Relaxed surfaces of MnP (Pnma)

Miller indices refer to the conventional cell with roughly a = 5.3 Å, b = 3.2 Å, c = 5.9 Å. A slab's termination, or an adsorbate's site, needn't be the most stable one. Unless it was free, the lattice is the bulk crystal's, which may come from another functional.

A (101) slab (16 Mn and 16 P atoms), relaxed in r2SCAN:
32
Lattice="3.2162 0 0 0 7.8749 0 0 0 28.9795" pbc="T T F"
P 0.804 1.268 7.104
P 0.804 5.716 7.613
Mn 2.412 7.539 7.749
Mn 0.804 3.457 7.917
Mn 2.412 5.283 9.318
Mn 0.804 1.344 9.442
P 2.412 3.024 9.611
P 2.412 7.565 10.093
P 0.804 5.621 11.015
P 0.804 2.312 11.624
Mn 0.804 0.015 11.791
Mn 2.412 4.005 11.782
Mn 2.412 1.807 13.286
Mn 0.804 5.73 13.296
P 2.412 7.413 13.492
P 2.412 4.081 14.049
P 0.804 2.162 14.931
P 0.804 6.705 15.488
Mn 2.412 0.513 15.684
Mn 0.804 4.435 15.694
Mn 0.804 2.238 17.198
Mn 2.412 6.228 17.189
P 2.412 3.931 17.356
P 2.412 0.623 17.965
P 0.804 6.554 18.888
P 0.804 3.219 19.369
Mn 2.412 4.9 19.538
Mn 0.804 0.96 19.662
Mn 2.412 2.787 21.064
Mn 0.804 6.58 21.231
P 2.412 0.527 21.367
P 2.412 4.976 21.876

A (011) slab (32 Mn and 32 P atoms), relaxed in r2SCAN:
64
Lattice="8.4826 0 0 -2.0758 8.2492 0 0 0 24.5568" pbc="T T F"
P 1.051 1.338 7.073
P 6.378 2.776 7.115
P 4.255 5.463 7.073
P 1.099 6.901 7.115
Mn 0.002 3.262 7.947
Mn 4.26 3.278 7.935
Mn -1.019 7.402 7.935
Mn 3.206 7.386 7.947
Mn 3.032 0.815 8.226
Mn 7.435 0.938 8.198
Mn 6.236 4.939 8.226
Mn 2.156 5.063 8.198
P 5.203 1.311 8.775
P -0.076 5.435 8.775
P 2.139 2.84 8.857
P 5.342 6.964 8.857
P -0.197 2.205 10.028
P 5.233 3.813 10.016
P 3.007 6.329 10.028
P -0.047 7.937 10.016
Mn 8.324 0.046 10.736
Mn 3.044 4.171 10.736
Mn 4.131 0.09 10.757
Mn 7.335 4.214 10.757
Mn 1.923 1.811 11.026
Mn 6.177 1.848 10.993
Mn 5.127 5.936 11.026
Mn 0.898 5.973 10.993
P 0.957 3.797 11.746
P 4.16 7.922 11.746
P 4.013 2.259 11.76
P -1.266 6.384 11.76
P 0.811 0.582 12.797
P 7.071 3.169 12.811
P 4.015 4.706 12.797
P 1.791 7.294 12.811
Mn 2.901 1.03 13.531
Mn 6.104 5.155 13.531
Mn 7.129 0.993 13.564
Mn 1.85 5.117 13.564
Mn 0.693 2.751 13.8
Mn 4.983 2.795 13.821
Mn -0.296 6.92 13.821
Mn 3.896 6.876 13.8
P 5.021 0.637 14.528
P 2.795 3.153 14.541
P -0.258 4.761 14.528
P 5.998 7.278 14.541
P 2.686 0.002 15.7
P 5.889 4.126 15.7
P -0.379 1.531 15.781
P 2.824 5.655 15.781
Mn 1.792 2.026 16.331
Mn 4.995 6.151 16.331
Mn 5.871 1.903 16.359
Mn 0.592 6.028 16.359
Mn -0.457 3.704 16.61
Mn 3.767 3.688 16.622
Mn -1.512 7.813 16.622
Mn 2.746 7.829 16.61
P 6.929 0.065 17.442
P 1.649 4.189 17.442
P 3.773 1.503 17.484
P 6.976 5.628 17.484

A (210) slab (48 Mn and 48 P atoms), relaxed in r2SCAN:
96
Lattice="10.1482 0 0 3.3615 9.5965 0 0 0 25.9532" pbc="T T F"
P 5.719 3.526 7.044
P 12.474 8.324 7.044
P 10.28 4.299 7.068
P 6.887 9.097 7.068
Mn 4.839 1.377 7.378
Mn 7.933 4.104 7.366
Mn 11.593 6.175 7.378
Mn 4.54 8.902 7.366
Mn 1.831 3.476 8.378
Mn 8.586 8.274 8.378
Mn 8.974 0.538 8.454
Mn 5.581 5.336 8.454
P 6.684 0.62 8.634
P 1.058 1.304 8.62
P 3.291 5.419 8.634
P 7.813 6.102 8.62
P 3.6 2.113 9.181
P 8.204 2.689 9.166
P 10.355 6.911 9.181
P 4.811 7.488 9.166
Mn 5.876 2.748 9.389
Mn 9.598 4.686 9.406
Mn 12.631 7.547 9.389
Mn 6.205 9.484 9.406
Mn 9.917 1.996 10.475
Mn 3.526 3.985 10.501
Mn 6.524 6.794 10.475
Mn 10.281 8.784 10.501
P 11.342 3.97 10.695
P 5.825 4.599 10.714
P 7.949 8.768 10.695
P 12.58 9.397 10.714
P 1.541 0.624 11.193
P 6.152 1.302 11.184
P 8.296 5.422 11.193
P 2.759 6.1 11.184
Mn 3.82 1.319 11.414
Mn 10.575 6.117 11.414
Mn 7.603 3.204 11.45
Mn 4.21 8.003 11.45
Mn 7.919 0.619 12.464
Mn 1.52 2.515 12.502
Mn 4.526 5.417 12.464
Mn 8.275 7.313 12.502
P 9.348 2.532 12.739
P 3.787 3.207 12.728
P 5.954 7.33 12.739
P 10.542 8.006 12.728
P 6.285 3.979 13.225
P 10.872 4.654 13.214
P 13.039 8.777 13.225
P 7.478 9.453 13.214
Mn 5.546 1.769 13.49
Mn 8.552 4.671 13.451
Mn 12.301 6.567 13.49
Mn 5.158 9.47 13.451
Mn 9.645 1.069 14.539
Mn 2.468 3.981 14.503
Mn 6.251 5.867 14.539
Mn 9.223 8.78 14.503
P 7.312 1.085 14.769
P 1.775 1.764 14.76
P 3.919 5.884 14.769
P 8.53 6.562 14.76
P 4.246 2.587 15.24
P 11.001 7.385 15.24
P 8.877 3.216 15.258
P 5.484 8.014 15.258
Mn 3.548 0.392 15.478
Mn 6.545 3.201 15.452
Mn 10.302 5.19 15.478
Mn 3.152 7.999 15.452
Mn 10.622 2.5 16.547
Mn 7.228 7.298 16.547
Mn 4.196 4.438 16.564
Mn 10.951 9.236 16.564
P 9.864 0.275 16.772
P 1.867 4.497 16.787
P 6.471 5.073 16.772
P 8.622 9.295 16.787
P 2.258 1.084 17.334
P 6.78 1.767 17.32
P 9.013 5.882 17.334
P 3.387 6.566 17.32
Mn 4.491 1.85 17.499
Mn 11.246 6.648 17.499
Mn 8.24 3.71 17.575
Mn 4.847 8.509 17.575
Mn 8.626 1.011 18.575
Mn 2.138 3.082 18.587
Mn 5.233 5.809 18.575
Mn 8.893 7.88 18.587
P 9.94 2.887 18.886
P 4.353 3.66 18.909
P 6.546 7.685 18.886
P 11.108 8.459 18.909

A (111) slab (40 Mn and 40 P atoms), relaxed in r2SCAN:
80
Lattice="7.8749 0 0 0.9224 10.1062 0 0 0 26.4186" pbc="T T F"
Mn 4.784 2.286 7.27
Mn 1.307 7.339 7.27
P 3.137 3.771 7.798
P 7.536 8.824 7.798
P 6.59 3.357 8.143
P 3.114 8.411 8.143
P 1.415 0.815 8.161
Mn 6.965 1.004 8.205
P 5.813 5.868 8.161
Mn 3.488 6.057 8.205
Mn 0.952 3.16 8.43
Mn 5.351 8.213 8.43
P 4.68 0.392 8.559
P 1.204 5.445 8.559
Mn 3.044 1.993 9.389
Mn 7.443 7.046 9.389
Mn 4.828 4.202 9.582
Mn 1.352 9.255 9.582
P 6.635 0.711 10.438
P 3.158 5.764 10.438
Mn 6.979 3.027 10.556
Mn 3.503 8.08 10.556
P 2.075 0.309 10.71
P 6.474 5.362 10.71
P 1.385 2.858 10.752
P 5.784 7.912 10.752
Mn 4.365 0.126 10.88
Mn 0.889 5.179 10.88
P 4.7 2.443 11.05
P 1.224 7.496 11.05
Mn 3.07 4.022 11.863
Mn 7.469 9.075 11.863
Mn 0.402 1.176 12.115
Mn 4.801 6.229 12.115
P 6.633 2.761 12.867
P 3.156 7.814 12.867
Mn 2.579 0.009 13.053
Mn 6.977 5.062 13.053
P 2.096 2.327 13.222
P 1.38 4.903 13.197
P 6.495 7.38 13.222
P 5.779 9.956 13.197
Mn 4.374 2.168 13.365
Mn 0.898 7.221 13.365
P 4.719 4.469 13.551
P 1.242 9.522 13.551
Mn 6.55 1 14.304
Mn 3.074 6.053 14.304
Mn 0.406 3.208 14.555
Mn 4.805 8.261 14.555
P 6.651 4.787 15.368
P 3.175 9.84 15.368
Mn 2.588 2.05 15.539
Mn 6.986 7.103 15.539
P 4.877 1.867 15.709
P 2.091 4.371 15.667
P 1.401 6.92 15.709
P 6.489 9.424 15.667
Mn 4.372 4.202 15.863
Mn 0.896 9.255 15.863
P 0.318 1.466 15.98
P 4.717 6.519 15.98
Mn 6.523 3.028 16.837
Mn 3.047 8.081 16.837
Mn 3.908 0.184 17.03
Mn 8.307 5.237 17.03
P 2.273 1.785 17.86
P 6.671 6.838 17.86
Mn 2.524 4.069 17.988
Mn 6.923 9.122 17.988
Mn 7.863 1.172 18.214
Mn 4.386 6.225 18.214
P 5.538 1.362 18.257
P 4.761 3.872 18.276
P 2.062 6.415 18.257
P 1.285 8.925 18.276
P 0.339 3.459 18.62
P 4.738 8.512 18.62
Mn 6.568 4.944 19.148
Mn 3.091 9.997 19.148
